Relaxed structures from a DFT study of a Si vacancy near the interface of Si3N4 on Si(001)

They can include metastable forms and reference structures, such as a clean host or a free molecule. Learned potentials proposed many of the starting structures, and made any amorphous part.

A periodic cell (H18N72Si162), relaxed in r2SCAN:
252
Lattice="11.5491 0 0 0 11.5491 0 0.5542 0.4135 28.1478" pbc="T T T"
N 8.554 0.95 0.12
N 11.289 4.909 0.085
Si 6.593 8.96 0.091
N 6.612 10.659 0.205
H 0.052 5.806 0.438
N 3.901 3.844 0.537
N 4.15 0.203 0.61
Si 9.762 4.446 0.887
Si 9.919 0.117 0.959
Si 9.762 8.324 0.97
Si 5.531 3.771 1.214
Si 2.318 3.335 1.27
Si 2.825 7.62 1.298
Si 2.55 11.445 1.282
Si 9.154 2.14 1.507
Si 5.214 7.797 1.531
Si 5.622 11.4 1.48
Si 2.078 5.598 2.374
Si 9.749 6.236 2.368
Si 5.873 5.774 2.499
Si 5.851 1.916 2.605
Si 2.206 9.517 2.551
Si 9.712 9.968 2.574
Si 1.999 1.552 2.896
Si 5.718 9.622 2.941
Si 7.92 2.119 3.645
Si 0.147 5.946 3.738
Si 7.854 6.005 3.762
Si 0.207 9.824 3.789
Si 3.95 5.716 3.88
Si 4 1.878 4.045
Si 7.829 9.791 3.958
Si 3.849 9.676 4.234
Si 0.492 0.379 4.859
Si 0.116 3.886 4.976
Si 7.945 4.035 5.081
Si 0.174 7.858 5.134
Si 7.971 0.254 5.156
Si 7.861 7.838 5.243
Si 3.989 3.877 5.3
Si 3.955 7.641 5.318
Si 4.089 11.627 5.489
Si 10.01 0.297 6.367
Si 1.962 4.017 6.492
Si 6.008 3.989 6.509
Si 9.867 4.091 6.465
Si 9.827 7.861 6.541
Si 2.079 0.203 6.631
Si 2.023 7.793 6.605
Si 5.938 7.8 6.593
Si 6.104 0.165 6.651
Si 9.85 2.17 7.836
Si 9.883 9.852 7.816
Si 6.003 2.126 7.949
Si 2.056 2.156 7.937
Si 2.05 5.881 7.942
Si 5.972 5.887 7.936
Si 9.8 5.95 7.92
Si 6.008 9.74 7.943
Si 2.08 9.752 7.918
Si 4.021 2.145 9.257
Si 7.95 2.138 9.263
Si 11.703 2.144 9.304
Si 4.01 5.937 9.262
Si 7.888 5.947 9.296
Si 11.707 5.926 9.314
Si 0.183 9.756 9.299
Si 4.038 9.775 9.26
Si 7.952 9.769 9.262
Si 4.025 0.18 10.564
Si 7.909 0.185 10.568
Si 11.725 0.177 10.593
Si 4.016 4.056 10.659
Si 7.903 4.054 10.682
Si 11.725 4.05 10.714
Si 4.029 7.844 10.661
Si 7.898 7.843 10.689
Si 11.73 7.824 10.706
Si 2.111 0.202 11.932
Si 5.963 0.222 11.891
Si 9.81 11.67 11.944
Si 5.935 4.076 12.017
Si 2.121 4.074 12.072
Si 9.81 4.063 12.072
Si 2.127 7.838 12.085
Si 9.806 7.788 12.081
Si 5.938 7.85 12.061
Si 2.151 2.1 13.334
Si 5.894 2.123 13.295
Si 9.813 2.054 13.255
Si 9.801 9.759 13.339
Si 2.079 9.856 13.312
Si 5.982 9.877 13.262
Si 5.902 5.922 13.521
Si 2.147 5.935 13.571
Si 9.812 5.918 13.57
Si 7.86 2.019 14.522
Si 11.735 2.024 14.584
Si 4.05 10.025 14.56
Si 7.867 9.745 14.669
Si 11.713 9.782 14.704
Si 4.032 2.189 14.774
Si 7.819 5.851 14.903
Si 11.771 5.931 14.969
Si 4.038 5.935 15.081
Si 7.852 11.724 15.926
Si 4.123 8.224 15.966
Si 11.648 11.728 16.016
Si 4.016 0.282 16.12
Si 7.869 3.745 16.07
Si 11.725 3.797 16.086
Si 7.774 7.87 16.141
Si 11.841 7.982 16.243
Si 4 3.81 16.55
H 9.613 9.795 17.144
Si 9.689 0.686 17.284
Si 9.803 3.163 17.274
Si 9.74 8.306 17.315
Si 2.363 8.683 17.398
Si 6.027 11.705 17.39
Si 1.996 11.793 17.4
Si 5.908 8.53 17.464
Si 6.168 3.225 17.642
Si 1.813 3.32 17.727
N 6.072 10.134 18.183
N 2.113 10.252 18.265
N 1.635 1.649 18.486
N 6.269 1.555 18.466
N 2.779 7.441 18.56
N 5.661 7.379 18.747
H 6.386 6.668 18.803
N 9.815 4.01 18.869
N 6.647 4.345 18.946
N 1.345 4.535 18.944
H 11.588 7.19 18.912
H 6.805 10.098 18.902
Si 4.188 6.836 19.418
Si 9.934 11.173 19.409
N 4.024 5.102 19.455
Si 1.361 7.339 19.547
N 11.134 9.902 19.458
Si 9.819 8.733 19.627
Si 8.232 4.081 19.655
Si 11.338 4.262 19.761
Si 1.252 10.157 19.799
Si 0.796 1.378 20.054
N 8.753 10.103 20.146
N 10.682 0.883 20.237
Si 6.42 1.695 20.224
Si 5.379 4.311 20.204
Si 2.475 4.894 20.275
H 10.063 1.67 20.395
N 7.833 2.631 20.601
N 1.639 8.74 20.562
N 5.117 2.716 20.728
N 0.513 2.939 20.663
N 1.752 6.337 20.826
N 1.607 11.544 20.819
H 4.038 10.246 20.908
N 9.303 7.79 21.012
N 8.394 5.067 21.071
H 6.134 8.684 21.096
N 4.169 7.171 21.203
N 10.952 5.077 21.281
N 6.015 0.582 21.539
Si 2.591 7.727 21.533
H 6.498 5.82 21.624
Si 8.361 9.251 21.629
N 5.783 5.106 21.692
Si 9.591 6.168 21.683
N 3.085 4.372 21.833
N 6.638 9.244 21.784
N 4.013 10.405 21.918
Si 11.25 3.489 22.048
Si 8.294 3.606 21.973
Si 4.904 1.809 22.188
Si 4.279 5.699 22.243
Si 2.667 11.474 22.242
Si 5.722 10.601 22.334
N 3.188 1.574 22.389
N 9.775 2.791 22.377
H 11.588 8.738 22.472
Si 2.498 3.098 22.849
H 11.023 11.562 22.839
N 11.302 7.97 23.069
N 2.424 8.068 23.121
N 0.81 3.008 23.223
N 8.966 9.575 23.281
N 9.251 6.443 23.417
N 7.966 3.822 23.682
Si 9.808 8.103 23.845
N 2.106 10.822 23.819
N 8.223 0.959 23.898
N 5.445 2.042 23.864
Si 9.088 2.437 23.891
Si 1.111 7.412 23.925
N 10.9 11.533 23.851
N 4.19 5.923 23.957
N 1.343 5.768 24.086
N 6.069 10.855 24.056
Si 9.243 11.118 24.244
H 4.466 7.932 24.265
Si 2.682 9.229 24.327
N 3.054 3.507 24.401
Si 8.329 5.353 24.445
Si 6.604 0.911 24.51
H 0.568 5.261 24.499
N 4.322 8.83 24.718
Si 11.97 2.706 24.847
Si 2.791 5.178 24.779
Si 0.815 11.509 24.795
N 6.979 6.309 24.895
N 10.251 2.509 25.071
Si 4.435 2.783 25.1
Si 5.447 5.624 25.079
N 1.426 8.387 25.329
Si 5.581 9.779 25.316
N 1.274 1.454 25.563
N 10.087 8.419 25.567
N 5.192 4.12 25.849
N 11.935 4.065 25.888
N 9.051 4.887 25.967
N 8.877 10.932 25.979
Si 10.282 3.77 26.195
N 11.923 10.648 26.155
N 6.626 1.079 26.286
N 3.915 1.702 26.34
N 7.004 8.871 26.282
Si 11.68 8.97 26.259
Si 8.838 9.273 26.392
N 2.767 5.298 26.528
Si 6.731 7.105 26.456
N 5.17 6.489 26.638
N 4.802 10.585 26.567
Si 2.293 1.66 26.97
H 4.09 10.049 27.048
Si 5.046 0.643 27.053
Si 4.38 5.028 27.146
Si 8.047 0.468 27.187
Si 1.379 4.504 27.186
H 7.008 3.23 27.418
H 10.23 3.26 27.56
Si 8.465 5.087 27.615
N 7.79 6.632 27.667
Si 12.092 10.932 27.826
N 1.994 3.096 27.968
N 7.193 4.016 28.033
H 8.444 7.331 28.002
H 3.002 8.252 28.019
N 11.65 9.135 28.024
N 2.074 11.797 27.998
N 8.875 9.011 28.091

A periodic cell (H18N72Si162), relaxed in r2SCAN:
252
Lattice="11.5491 0 0 0 11.5491 0 0.5542 0.4135 28.1478" pbc="T T T"
H 2.435 7.845 0.006
Si 6.545 8.981 0.046
N 6.521 10.672 0.102
N 0.011 4.859 0.186
H 0.337 5.815 0.262
N 4.123 0.276 0.584
Si 9.755 0.435 0.676
N 4.11 3.894 0.659
Si 10.007 4.539 0.969
Si 9.727 8.464 0.953
Si 2.448 11.556 1.121
Si 5.796 3.842 1.244
Si 2.877 7.803 1.429
Si 5.638 11.485 1.402
Si 1.239 2.092 1.454
Si 5.261 7.897 1.609
Si 10.3 2.339 2.013
Si 2.938 3.624 2.005
Si 9.87 6.389 2.37
Si 9.681 10.249 2.438
Si 6.217 1.98 2.568
Si 5.989 5.886 2.559
Si 2.191 9.768 2.614
Si 2.324 5.854 2.681
Si 5.766 9.778 2.945
Si 8.326 2.197 3.694
Si 4.22 2.397 3.799
Si 0.239 6.069 3.788
Si 7.989 6.122 3.795
Si 0.128 10.059 3.779
Si 7.89 9.945 3.943
Si 4.173 6.048 4.095
Si 3.885 9.956 4.22
Si 8.061 4.126 5.101
Si 0.223 0.438 5.246
Si 7.988 0.37 5.218
Si 0.254 4.055 5.18
Si 0.209 8.039 5.181
Si 7.933 7.986 5.241
Si 3.963 0.481 5.269
Si 4.196 4.125 5.382
Si 4.061 7.976 5.424
Si 5.998 0.391 6.544
Si 9.874 0.284 6.627
Si 2.158 4.101 6.575
Si 6.168 4.137 6.597
Si 9.912 4.125 6.56
Si 2.079 7.962 6.635
Si 9.864 7.968 6.585
Si 2.084 0.339 6.66
Si 6.044 8.001 6.651
Si 6.015 9.96 7.927
Si 2.109 2.243 8.015
Si 6.043 2.246 7.984
Si 9.853 2.232 7.967
Si 2.11 6.025 7.958
Si 9.873 6.043 7.955
Si 6.055 6.054 7.968
Si 2.135 9.892 7.97
Si 9.863 9.873 7.979
Si 4.076 2.233 9.307
Si 7.951 2.225 9.349
Si 0.223 6.016 9.345
Si 4.075 6.033 9.276
Si 7.95 6.045 9.338
Si 4.082 9.87 9.296
Si 7.914 9.881 9.329
Si 0.196 2.231 9.369
Si 0.232 9.849 9.355
Si 0.213 0.258 10.65
Si 4.066 0.262 10.605
Si 7.936 0.272 10.644
Si 4.047 4.149 10.682
Si 7.916 4.149 10.728
Si 0.231 7.906 10.743
Si 4.068 7.927 10.685
Si 7.904 7.932 10.729
Si 0.211 4.141 10.753
Si 5.984 0.282 11.944
Si 9.844 0.188 11.992
Si 2.152 0.265 11.969
Si 2.156 4.142 12.1
Si 5.95 4.149 12.054
Si 9.835 4.135 12.097
Si 2.169 7.894 12.115
Si 5.956 7.892 12.102
Si 9.834 7.865 12.094
Si 9.837 2.123 13.282
Si 5.906 2.185 13.324
Si 2.11 9.907 13.333
Si 6.004 9.922 13.289
Si 2.176 2.161 13.359
Si 9.829 9.814 13.368
Si 2.175 5.988 13.6
Si 5.908 5.971 13.564
Si 9.826 5.985 13.585
Si 7.876 2.062 14.534
Si 11.758 2.065 14.602
Si 4.073 10.05 14.586
Si 7.887 9.771 14.684
Si 11.743 9.813 14.717
Si 4.047 2.228 14.802
Si 7.835 5.885 14.92
Si 11.788 5.965 14.979
Si 4.051 5.962 15.122
Si 7.864 11.752 15.92
Si 4.139 8.244 15.988
Si 11.664 11.756 16.022
Si 4.024 0.305 16.131
Si 7.872 3.777 16.084
Si 11.729 3.828 16.102
Si 7.78 7.895 16.153
Si 11.864 8.005 16.244
Si 4.002 3.831 16.581
H 9.631 9.806 17.132
Si 9.697 0.696 17.282
Si 9.802 3.174 17.276
Si 9.758 8.316 17.293
Si 2.375 8.684 17.411
Si 6.038 11.716 17.381
Si 2.004 11.795 17.411
Si 5.916 8.543 17.488
Si 6.167 3.236 17.645
Si 1.812 3.32 17.738
N 6.09 10.152 18.183
N 2.118 10.249 18.267
N 6.276 1.562 18.446
N 1.632 1.648 18.486
N 2.783 7.436 18.567
N 5.657 7.394 18.772
N 9.801 3.999 18.871
N 1.339 4.526 18.949
H 6.406 6.713 18.873
H 11.592 7.178 18.893
H 6.828 10.123 18.899
N 6.639 4.339 18.955
Si 4.186 6.824 19.437
N 11.131 9.878 19.435
Si 9.926 11.144 19.394
N 4.018 5.092 19.453
Si 1.357 7.324 19.547
Si 9.824 8.699 19.598
Si 8.218 4.053 19.663
Si 11.327 4.247 19.757
Si 1.241 10.135 19.793
Si 0.776 1.361 20.047
N 8.744 10.059 20.104
N 10.663 0.855 20.231
Si 6.401 1.672 20.208
Si 5.364 4.291 20.208
Si 2.47 4.881 20.28
H 10.039 1.638 20.401
N 7.809 2.603 20.603
N 0.488 2.918 20.649
N 1.629 8.722 20.568
N 5.088 2.688 20.695
N 1.736 6.318 20.823
H 3.995 10.223 20.845
N 1.579 11.523 20.796
N 9.289 7.737 20.956
H 6.113 8.657 20.983
N 8.371 5.032 21.074
N 4.155 7.138 21.221
N 10.935 5.059 21.266
N 5.966 0.532 21.484
Si 2.576 7.697 21.541
Si 8.331 9.18 21.569
N 5.766 5.07 21.704
H 6.493 5.773 21.651
Si 9.571 6.13 21.664
N 6.606 9.193 21.697
N 3.073 4.35 21.834
N 3.973 10.348 21.859
Si 11.225 3.475 22.035
Si 8.27 3.577 21.985
Si 4.861 1.764 22.14
Si 2.637 11.426 22.211
Si 4.269 5.665 22.274
Si 5.682 10.535 22.271
N 3.149 1.531 22.355
N 9.757 2.764 22.363
H 11.591 8.656 22.478
H 10.919 11.551 22.692
Si 2.481 3.065 22.837
N 11.288 7.887 23.067
N 2.402 7.976 23.137
N 0.794 3.021 23.201
N 8.927 9.479 23.205
N 9.213 6.394 23.383
N 7.96 3.777 23.7
N 2.048 10.73 23.747
N 10.818 11.466 23.703
N 8.18 0.9 23.811
N 5.422 1.999 23.792
Si 9.777 8.03 23.812
Si 9.065 2.372 23.873
N 4.205 5.857 24
Si 1.089 7.337 23.952
N 6.014 10.773 23.991
Si 9.171 11.026 24.127
N 1.352 5.71 24.193
H 4.409 7.85 24.321
Si 2.638 9.17 24.314
Si 6.554 0.839 24.415
N 3.063 3.447 24.381
Si 8.354 5.303 24.466
H 0.598 5.204 24.657
N 4.27 8.773 24.727
Si 0.71 11.417 24.656
Si 11.94 2.657 24.805
Si 2.814 5.094 24.828
N 6.996 6.237 24.941
N 10.233 2.451 25.045
Si 4.447 2.718 25.067
Si 5.47 5.533 25.118
N 1.382 8.357 25.332
Si 5.534 9.727 25.299
N 1.252 1.341 25.367
N 10.036 8.317 25.54
N 8.748 10.781 25.802
N 5.228 4.015 25.872
N 11.938 3.972 25.908
N 9.155 4.902 25.961
N 11.764 10.626 26.042
N 6.552 0.988 26.156
Si 10.279 3.674 26.212
Si 11.606 8.949 26.217
N 3.879 1.613 26.253
N 6.944 8.793 26.302
Si 8.778 9.179 26.34
Si 6.732 7.02 26.498
N 2.825 5.081 26.595
N 4.768 10.528 26.566
N 5.179 6.386 26.678
Si 2.24 1.451 26.765
H 3.961 10.053 26.949
Si 5.032 0.599 27.003
Si 7.983 11.915 26.98
Si 1.424 4.311 27.22
Si 4.445 4.903 27.207
H 10.146 3.245 27.597
Si 8.674 5.118 27.642
N 7.834 6.591 27.699
Si 11.986 10.958 27.719
N 9.056 1.288 27.809
N 1.754 2.74 27.842
N 2.095 11.58 27.791
N 11.589 9.174 27.975
H 7.789 3.02 28.059
N 7.482 3.997 28.121
H 8.384 7.347 28.091
N 8.832 9.033 28.066

A periodic cell (H18N72Si162, charge +2), relaxed in r2SCAN:
252
Lattice="11.5491 0 0 0 11.5491 0 0.5542 0.4135 28.1478" pbc="T T T"
Si 6.55 8.982 0.018
N 6.547 10.674 0.112
N 0.027 4.846 0.209
H 0.338 5.809 0.254
N 4.134 0.269 0.588
Si 9.785 0.411 0.703
N 4.115 3.905 0.663
Si 9.724 8.469 0.93
Si 10.016 4.542 0.978
Si 2.463 11.538 1.109
Si 5.8 3.842 1.241
Si 1.274 2.078 1.442
Si 2.894 7.789 1.388
Si 5.648 11.475 1.397
Si 5.27 7.894 1.583
Si 2.938 3.642 1.992
Si 10.294 2.358 2.076
Si 9.853 6.411 2.358
Si 9.663 10.229 2.448
Si 5.99 5.889 2.547
Si 6.208 1.973 2.565
Si 2.211 9.737 2.591
Si 2.331 5.867 2.664
Si 5.763 9.762 2.936
Si 8.302 2.196 3.708
Si 0.24 6.14 3.746
Si 0.125 9.938 3.725
Si 4.217 2.385 3.797
Si 7.984 6.126 3.788
Si 7.877 9.926 3.946
Si 4.175 6.051 4.082
Si 3.884 9.939 4.21
Si 8.04 4.136 5.095
Si 7.959 0.357 5.206
Si 3.969 0.467 5.246
Si 0.238 4.309 5.229
Si 0.208 8.016 5.217
Si 7.921 7.976 5.248
Si 4.199 4.129 5.365
Si 4.064 7.97 5.422
Si 0.207 11.594 5.374
Si 5.985 0.382 6.546
Si 9.815 0.271 6.646
Si 2.17 4.091 6.559
Si 6.158 4.136 6.598
Si 9.882 4.127 6.554
Si 2.089 7.954 6.642
Si 9.848 7.953 6.591
Si 2.119 0.335 6.667
Si 6.038 7.995 6.657
Si 6.005 9.955 7.927
Si 2.083 2.245 8.01
Si 6.033 2.243 7.976
Si 9.862 2.233 7.962
Si 2.104 6.02 7.962
Si 9.859 6.044 7.969
Si 6.044 6.051 7.972
Si 9.846 9.85 7.995
Si 2.124 9.876 7.982
Si 4.065 2.228 9.297
Si 7.945 2.221 9.337
Si 0.215 6.002 9.344
Si 4.072 6.02 9.281
Si 7.935 6.034 9.345
Si 4.084 9.87 9.302
Si 7.894 9.874 9.34
Si 0.187 2.227 9.377
Si 0.221 9.848 9.361
Si 4.052 0.262 10.603
Si 7.929 0.274 10.641
Si 11.753 0.255 10.654
Si 4.035 4.137 10.681
Si 7.908 4.139 10.728
Si 0.223 7.9 10.742
Si 4.051 7.922 10.68
Si 7.897 7.927 10.732
Si 11.754 4.135 10.759
Si 5.976 0.277 11.941
Si 9.836 0.183 11.992
Si 2.144 0.259 11.972
Si 2.15 4.134 12.102
Si 5.942 4.137 12.052
Si 9.827 4.127 12.098
Si 2.163 7.885 12.117
Si 5.947 7.883 12.101
Si 9.829 7.853 12.099
Si 9.828 2.118 13.283
Si 5.894 2.178 13.324
Si 2.098 9.901 13.332
Si 5.992 9.915 13.282
Si 2.169 2.154 13.36
Si 9.819 9.811 13.365
Si 2.17 5.979 13.601
Si 5.901 5.96 13.56
Si 9.82 5.975 13.587
Si 7.867 2.052 14.534
Si 11.752 2.055 14.603
Si 4.064 10.04 14.589
Si 7.878 9.758 14.682
Si 11.735 9.801 14.72
Si 4.038 2.224 14.805
Si 7.828 5.875 14.921
Si 11.784 5.954 14.981
Si 4.046 5.953 15.124
Si 7.857 11.741 15.916
Si 4.136 8.233 15.985
Si 11.65 11.748 16.02
Si 4.02 0.299 16.127
Si 7.867 3.768 16.084
Si 11.725 3.819 16.101
Si 7.777 7.886 16.15
Si 11.857 7.995 16.243
Si 4 3.825 16.587
H 9.626 9.799 17.119
Si 9.69 0.688 17.286
Si 9.799 3.167 17.278
Si 9.754 8.311 17.297
Si 2.374 8.675 17.412
Si 6.034 11.709 17.388
Si 1.999 11.788 17.412
Si 5.913 8.534 17.488
Si 6.167 3.227 17.651
Si 1.809 3.313 17.741
N 6.086 10.143 18.178
N 2.11 10.242 18.26
N 6.277 1.554 18.447
N 1.626 1.64 18.48
N 2.779 7.427 18.562
N 5.654 7.382 18.763
N 9.8 3.992 18.868
N 1.338 4.52 18.946
H 6.406 6.707 18.873
H 11.59 7.171 18.893
H 6.801 10.113 18.916
N 6.639 4.331 18.954
Si 4.184 6.815 19.434
N 11.128 9.874 19.434
Si 9.922 11.139 19.402
N 4.017 5.082 19.45
Si 1.355 7.315 19.548
Si 9.821 8.696 19.603
Si 8.218 4.048 19.666
Si 11.327 4.241 19.757
Si 1.238 10.129 19.796
Si 0.775 1.357 20.05
N 8.742 10.056 20.109
N 10.662 0.856 20.225
Si 6.405 1.667 20.214
Si 5.364 4.285 20.21
Si 2.471 4.872 20.281
H 10.038 1.637 20.402
N 7.812 2.598 20.605
N 1.63 8.715 20.565
N 5.09 2.681 20.696
N 0.494 2.915 20.651
N 1.74 6.311 20.823
N 1.581 11.519 20.795
H 3.998 10.21 20.851
N 9.289 7.733 20.959
H 6.099 8.625 21.023
N 8.373 5.028 21.075
N 4.16 7.133 21.216
N 10.937 5.054 21.264
N 5.972 0.528 21.489
Si 2.58 7.693 21.538
H 6.495 5.769 21.648
Si 8.328 9.175 21.573
N 5.769 5.065 21.704
Si 9.573 6.126 21.663
N 6.605 9.186 21.707
N 3.077 4.346 21.837
N 3.976 10.344 21.864
Si 11.229 3.473 22.037
Si 8.273 3.574 21.987
Si 4.864 1.76 22.143
Si 2.642 11.423 22.21
Si 4.272 5.662 22.272
Si 5.684 10.533 22.274
N 3.153 1.528 22.361
N 9.762 2.763 22.366
H 11.597 8.649 22.466
H 10.928 11.553 22.691
Si 2.485 3.062 22.84
N 11.295 7.886 23.063
N 2.41 7.971 23.135
N 0.797 3.02 23.206
N 8.931 9.478 23.209
N 9.22 6.392 23.384
N 7.966 3.776 23.705
N 2.053 10.728 23.748
N 10.825 11.468 23.703
N 8.188 0.9 23.813
N 5.43 2.001 23.796
Si 9.784 8.028 23.805
Si 9.071 2.371 23.874
Si 1.094 7.334 23.947
N 4.209 5.856 24.001
N 6.019 10.777 23.997
Si 9.179 11.027 24.122
N 1.354 5.707 24.197
H 4.413 7.85 24.329
Si 2.644 9.167 24.308
Si 6.564 0.842 24.416
N 3.066 3.444 24.388
Si 8.362 5.303 24.465
H 0.595 5.202 24.649
N 4.274 8.774 24.733
Si 0.716 11.414 24.652
Si 11.943 2.653 24.808
Si 2.817 5.092 24.826
N 7.005 6.236 24.946
N 10.235 2.447 25.055
Si 4.456 2.72 25.066
Si 5.476 5.534 25.114
N 1.389 8.354 25.33
Si 5.538 9.729 25.294
N 1.256 1.337 25.372
N 10.045 8.314 25.538
N 8.767 10.788 25.807
N 5.234 4.017 25.877
N 11.943 3.963 25.921
N 9.163 4.906 25.968
N 11.77 10.622 26.042
N 6.574 0.993 26.166
Si 10.283 3.673 26.214
Si 11.613 8.943 26.207
N 3.893 1.611 26.257
N 6.956 8.794 26.303
Si 8.791 9.181 26.327
Si 6.74 7.017 26.497
N 2.828 5.079 26.6
N 4.794 10.523 26.583
N 5.185 6.391 26.68
Si 2.255 1.444 26.755
H 3.961 10.067 26.933
Si 5.051 0.6 27
Si 8.008 11.919 26.985
Si 1.432 4.307 27.223
Si 4.45 4.909 27.201
H 10.133 3.252 27.604
Si 8.677 5.118 27.642
N 7.831 6.586 27.713
Si 12.005 10.945 27.711
N 9.088 1.271 27.846
N 1.771 2.732 27.848
N 2.108 11.573 27.788
N 11.601 9.17 27.976
H 7.796 3.013 28.064
N 7.496 3.99 28.133
H 8.391 7.345 28.087
H 2.991 8.245 28.12
N 8.838 9.031 28.056
